Relaxed surfaces of Cu2ZnSiTe4 (I-42m)

Miller indices refer to the conventional cell with roughly a = 6.0 Å, c = 11.9 Å. A slab's termination, or an adsorbate's site, needn't be the most stable one. Unless it was free, the lattice is the bulk crystal's, which may come from another functional.

A (100) slab (8 Cu, 4 Si, 16 Te and 4 Zn atoms), relaxed in r2SCAN+rVV10:
32
Lattice="5.8841 0 0 0 11.7882 0 0 0 25.9215" pbc="T T F"
Te 4.697 4.29 6.825
Te 1.187 7.498 6.825
Si 0 5.894 8.241
Cu 3.229 3.669 8.648
Cu 2.655 8.119 8.648
Te 4.136 1.506 9.795
Te 1.748 10.283 9.795
Te 1.303 4.409 9.96
Te 4.581 7.379 9.96
Zn 0 0 11.015
Cu 5.837 2.659 11.291
Zn 2.942 5.894 11.336
Cu 0.047 9.129 11.291
Si 2.942 0 11.482
Te 4.447 4.337 12.934
Te 1.437 7.451 12.934
Te 1.505 1.557 12.988
Te 4.379 10.231 12.988
Si 0 5.894 14.44
Zn 0 0 14.586
Cu 2.895 3.235 14.63
Cu 2.989 8.553 14.63
Zn 2.942 5.894 14.907
Te 4.245 1.485 15.962
Te 1.639 10.303 15.962
Te 1.194 4.389 16.126
Te 4.69 7.4 16.126
Cu 0.287 2.225 17.274
Cu 5.597 9.563 17.274
Si 2.942 0 17.681
Te 1.755 1.604 19.096
Te 4.129 10.184 19.096

A (100) slab (12 Cu, 6 Si, 24 Te and 6 Zn atoms), relaxed in r2SCAN+rVV10 with the first 20 atoms held:
48
Lattice="5.8841 0 0 0 11.7882 0 0 0 31.8055" pbc="T T F"
Te 1.524 1.512 12.907
Te 4.36 10.276 12.907
Te 4.466 4.382 13.014
Te 1.418 7.406 13.014
Zn 0 0 14.432
Cu 2.942 2.947 14.432
Si 0 5.894 14.432
Cu 2.942 8.841 14.432
Te 1.418 4.382 15.849
Te 4.466 7.406 15.849
Te 4.36 1.512 15.956
Te 1.524 10.276 15.956
Si 2.942 0 17.374
Cu 0 2.947 17.374
Zn 2.942 5.894 17.374
Cu 0 8.841 17.374
Te 1.524 1.512 18.791
Te 4.36 10.276 18.791
Te 4.466 4.382 18.898
Te 1.418 7.406 18.898
Te 4.797 4.248 6.8
Te 1.087 7.54 6.8
Si 0 5.894 8.265
Cu 3.18 3.773 8.52
Cu 2.705 8.015 8.52
Te 4.1 1.622 9.797
Te 1.784 10.167 9.797
Te 1.338 4.43 9.969
Te 4.546 7.358 9.969
Zn 0 0 10.631
Si 2.942 0 11.399
Cu 5.791 2.776 11.364
Zn 2.942 5.894 11.434
Cu 0.094 9.012 11.364
Zn 0 0 20.372
Cu 2.849 3.118 20.442
Si 0 5.894 20.407
Cu 3.036 8.67 20.442
Zn 2.942 5.894 21.175
Te 4.28 1.464 21.837
Te 1.604 10.324 21.837
Te 1.158 4.273 22.008
Te 4.726 7.516 22.008
Cu 0.238 2.121 23.285
Cu 5.647 9.667 23.285
Si 2.942 0 23.541
Te 1.855 1.646 25.006
Te 4.03 10.143 25.006
